Relaxed structures from a DFT study of these cases:
- the reaction Si* + F* + CH4(g) → Si(CH3)* + HF(g) at a top Si atom (originally bonded to 3 O and 1 F) on amorphous SiO2 with 4.1 F per nm²
- a top Si atom (originally bonded to 3 O and 1 F) carrying 1 CH3 (the surface has 1 F fewer) on amorphous SiO2 with 4.1 F per nm²
- the reaction Si* + F* + Al(CH3)3(g) → Si(CH3)* + AlF(CH3)2(g) at a top Si atom (originally bonded to 3 O and 1 F) on amorphous SiO2 with 4.1 F per nm²

They can include metastable forms and reference structures, such as a clean host or a free molecule. Learned potentials proposed many of the starting structures, and made any amorphous part.

A slab (F6H6O54Si29), relaxed in r2SCAN+rVV10 with the first 43 atoms held:
95
Lattice="12.0481 0 0 -0.1842 12.0409 0 0 0 30" pbc="T T F"
H 6.495 8.504 6
H 1.397 2.37 6.221
H 5.891 4.253 6.189
H 11.44 11.547 6.235
O 0.269 11.591 6.618
O 0.771 2.226 6.933
O 8.161 3.645 7.092
H 10.633 4.226 7.212
Si 6.606 3.958 7.436
Si 6.571 8.685 7.449
Si 0.771 0.764 7.654
O 7.192 10.182 7.744
H 2.94 4.14 7.884
Si 9.444 3.98 8.027
O 5.941 2.668 8.148
O 7.549 7.546 8.092
O 5.076 8.57 8.086
O 2.237 0.405 8.21
O 6.488 5.182 8.481
O 9.145 0.083 8.704
O 11.695 0.874 8.784
O 9.067 5.368 8.81
O 3.884 10.753 8.875
O 9.703 2.679 8.951
Si 7.654 6.183 8.968
Si 7.948 10.878 9.001
Si 3.326 0.06 9.346
Si 10.2 1.178 9.301
Si 2.994 4.342 9.335
Si 4.285 9.267 9.312
Si 5.335 2.545 9.649
O 8.806 9.659 9.647
O 4.435 1.199 9.654
O 2.707 5.875 9.705
O 2.968 8.441 9.835
O 4.384 3.811 9.963
O 1.833 3.47 10.075
O 6.863 11.426 10.101
O 7.36 6.45 10.524
O 5.329 9.28 10.562
Si 2.962 7.071 10.73
O 2.308 11.819 10.685
O 6.532 2.605 10.753
O 10.303 1.105 10.918
Si 9.238 9.624 11.224
O 11.588 3.342 11.381
O 4.44 6.92 11.378
Si 1.154 3.299 11.525
O 8.936 3.236 11.63
O 9.225 8.067 11.609
O 10.679 10.266 11.571
Si 7.018 11.509 11.711
Si 10.34 2.447 11.848
O 1.75 7.087 11.802
Si 7.989 7.059 11.885
Si 5.261 8.245 11.855
Si 7.551 2.476 11.969
O 7.844 0.888 12.12
O 1.64 1.892 12.138
O 8.091 10.369 12.108
Si 2.114 0.346 12.161
O 1.555 4.543 12.48
O 6.698 7.846 12.484
O 5.612 11.349 12.479
O 11.469 6.137 12.74
O 0.688 11.514 12.73
Si 1.045 6.041 12.829
O 8.708 5.996 12.871
O 4.341 8.858 13.024
Si 11.343 10.74 12.986
O 3.429 0.284 13.111
O 10.457 2.079 13.409
O 7.019 2.945 13.421
Si 10.129 6.097 13.663
Si 4.675 11.867 13.712
O 10.246 11.588 13.827
O 11.644 9.415 13.865
O 1.545 6.394 14.319
O 5.674 0.98 14.488
Si 9.96 0.955 14.457
F 10.199 4.791 14.538
O 10.128 7.386 14.633
Si 4.181 9.12 14.603
Si 6.986 1.904 14.676
O 8.375 1.062 14.785
O 4.403 10.701 14.8
O 2.732 8.648 15.104
Si 11.083 8.588 15.132
F 5.278 8.328 15.401
Si 1.742 7.446 15.523
F 10.727 1.18 15.806
F 6.805 2.728 15.991
O 0.307 8.037 15.955
F 10.233 9.507 16.073
F 2.353 6.682 16.744

A slab (CF5H9O54Si29), relaxed in r2SCAN+rVV10 with the first 43 atoms held:
98
Lattice="12.0481 0 0 -0.1842 12.0409 0 0 0 30" pbc="T T F"
H 6.495 8.504 6
H 1.397 2.37 6.221
H 5.891 4.253 6.189
H 11.44 11.547 6.235
O 0.269 11.591 6.618
O 0.771 2.226 6.933
O 8.161 3.645 7.092
H 10.633 4.226 7.212
Si 6.606 3.958 7.436
Si 6.571 8.685 7.449
Si 0.771 0.764 7.654
O 7.192 10.182 7.744
H 2.94 4.14 7.884
Si 9.444 3.98 8.027
O 5.941 2.668 8.148
O 7.549 7.546 8.092
O 5.076 8.57 8.086
O 2.237 0.405 8.21
O 6.488 5.182 8.481
O 9.145 0.083 8.704
O 11.695 0.874 8.784
O 9.067 5.368 8.81
O 3.884 10.753 8.875
O 9.703 2.679 8.951
Si 7.654 6.183 8.968
Si 7.948 10.878 9.001
Si 3.326 0.06 9.346
Si 10.2 1.178 9.301
Si 2.994 4.342 9.335
Si 4.285 9.267 9.312
Si 5.335 2.545 9.649
O 8.806 9.659 9.647
O 4.435 1.199 9.654
O 2.707 5.875 9.705
O 2.968 8.441 9.835
O 4.384 3.811 9.963
O 1.833 3.47 10.075
O 6.863 11.426 10.101
O 7.36 6.45 10.524
O 5.329 9.28 10.562
Si 2.962 7.071 10.73
O 2.308 11.819 10.685
O 6.532 2.605 10.753
O 10.302 1.105 10.918
Si 9.239 9.623 11.225
O 11.588 3.342 11.381
O 4.442 6.919 11.376
Si 1.155 3.302 11.525
O 8.935 3.236 11.632
O 9.224 8.066 11.608
O 10.679 10.265 11.574
Si 7.018 11.508 11.71
Si 10.34 2.448 11.847
O 1.753 7.087 11.804
Si 7.989 7.058 11.886
Si 5.261 8.244 11.853
Si 7.55 2.475 11.969
O 7.843 0.887 12.123
O 1.64 1.894 12.139
O 8.09 10.368 12.108
Si 2.113 0.347 12.161
O 1.555 4.545 12.48
O 6.698 7.844 12.485
O 5.611 11.349 12.478
O 11.467 6.135 12.728
O 0.687 11.516 12.73
Si 1.045 6.045 12.835
O 8.707 5.995 12.871
O 4.34 8.86 13.018
Si 11.345 10.736 12.988
O 3.428 0.286 13.111
O 10.456 2.079 13.409
O 7.016 2.942 13.421
Si 10.133 6.099 13.656
Si 4.673 11.862 13.711
O 10.248 11.586 13.83
O 11.649 9.414 13.868
O 1.53 6.389 14.327
O 5.674 0.973 14.492
Si 9.961 0.953 14.456
F 10.203 4.793 14.536
O 10.13 7.386 14.627
Si 4.146 9.118 14.595
Si 6.985 1.898 14.673
O 8.376 1.062 14.788
O 4.398 10.696 14.798
Si 11.095 8.58 15.135
O 2.691 8.661 15.074
F 5.226 8.312 15.411
Si 1.76 7.413 15.573
F 10.725 1.183 15.807
F 6.8 2.724 15.99
O 0.301 8.024 15.969
F 10.236 9.501 16.071
H 3.453 6.074 16.705
C 2.509 6.539 16.992
H 1.841 5.759 17.361
H 2.709 7.232 17.811
